Relaxed structures from a DFT study of the aqueous oxidation of the Si-H bond of SiH(SiH3)2-H (a cluster model of silicon) by H2O2 with NH3; 3 further explicit waters, its parts already together

They can include metastable forms and fragments. Learned potentials proposed many of the starting structures.

The reactants' complex (19 H, 1 N, 5 O and 3 Si atoms, singlet), relaxed in B3LYP-D4 in a continuum of water:
28
pbc="F F F"
Si 0.713 2.575 0.851
Si -1.285 1.381 0.546
Si -2.236 1.949 -1.524
H -2.242 1.731 1.632
O 2.142 -1.107 0.203
O 2.073 -2.548 0.17
N 1.461 -0.675 2.73
O -1.201 -1.862 -2.335
O -0.585 -2.976 0.073
O 1.015 -0.299 -2.154
H 0.464 4.025 0.63
H 1.258 2.4 2.222
H 1.734 2.123 -0.129
H -1.027 -0.081 0.615
H -2.812 3.318 -1.455
H -3.315 0.999 -1.904
H -1.201 1.932 -2.592
H 1.879 -0.888 1.18
H 1.091 -2.724 0.113
H 1.886 -1.387 3.328
H 0.449 -0.745 2.862
H 1.744 0.233 3.105
H -2.021 -1.348 -2.356
H -0.465 -1.198 -2.323
H -0.977 -2.411 0.757
H -0.893 -2.582 -0.784
H 1.395 -0.502 -1.264
H 0.957 0.666 -2.198

The products' complex (19 H, 1 N, 5 O and 3 Si atoms, singlet), relaxed in B3LYP-D4 in a continuum of water:
28
pbc="F F F"
Si -1.072 3.418 -0.364
Si -0.392 1.447 -1.472
Si -2.263 0.624 -2.655
H 0.832 -0.32 2.459
O 2.291 -1.443 2.316
O 0.213 0.345 -0.448
N 0.022 0.29 2.207
O 2.784 -0.137 -0.089
O 0.631 -3.497 1.469
O -0.708 -2.119 -0.465
H -2.129 3.13 0.647
H -1.628 4.42 -1.317
H 0.056 4.071 0.362
H 0.605 1.874 -2.509
H -2.791 1.642 -3.608
H -1.938 -0.599 -3.445
H -3.374 0.266 -1.729
H 1.77 -2.235 2.04
H 0.021 0.384 1.137
H -0.85 -0.142 2.528
H 2.574 -1.033 1.464
H 0.123 1.208 2.65
H 1.82 0.06 -0.293
H 3.087 -0.706 -0.812
H 1.081 -4.249 1.056
H 0.154 -3.041 0.727
H -0.348 -1.18 -0.5
H -0.571 -2.478 -1.354

An intermediate (19 H, 1 N, 5 O and 3 Si atoms, singlet), relaxed in B3LYP-D4 in a continuum of water:
28
pbc="F F F"
Si 1.399 2.816 -0.99
Si 0.932 1.923 1.129
Si -1.281 1.955 1.939
H 2.037 1.263 1.887
O 0.49 0.148 0.385
O 1.674 -0.488 -0.187
N -0.53 -2.06 1.573
O 0.381 -1.793 -2.292
O -1.448 0.041 -1.508
O -0.198 -3.864 -0.585
H 0.536 4.015 -1.216
H 1.193 1.921 -2.165
H 2.806 3.311 -1.072
H 1.168 3.329 1.787
H -1.267 2.106 3.425
H -2.168 0.792 1.644
H -1.968 3.167 1.404
H -0.152 -1.143 1.187
H 1.311 -0.92 -0.997
H -0.454 -2.795 0.832
H 0.01 -2.343 2.398
H -1.511 -1.942 1.844
H -0.37 -1.149 -2.244
H 0.664 -1.822 -3.218
H -0.766 0.177 -0.797
H -1.473 0.874 -2
H -1.004 -4.319 -0.872
H -0.011 -3.2 -1.292
